Relaxed structures from a DFT study of the gas-phase oxidative addition Ru(CO)4 + HCl → RuHCl(CO)4

They can include metastable forms and fragments. Learned potentials proposed many of the starting structures.

A free molecule (4 C, 1 Cl, 1 H, 4 O and 1 Ru atoms, singlet), relaxed in ωB97X-D3(BJ):
11
pbc="F F F"
Ru -0.002 -0.089 0.167
C -1.36 1.011 1.059
O -2.141 1.59 1.637
C -0.851 -0.072 -1.673
O -1.35 -0.096 -2.688
C 1.344 -1.465 -0.209
O 2.1 -2.294 -0.351
C 1.204 1.355 -0.08
O 1.937 2.218 -0.201
Cl -1.455 -1.931 0.673
H 0.575 -0.227 1.666
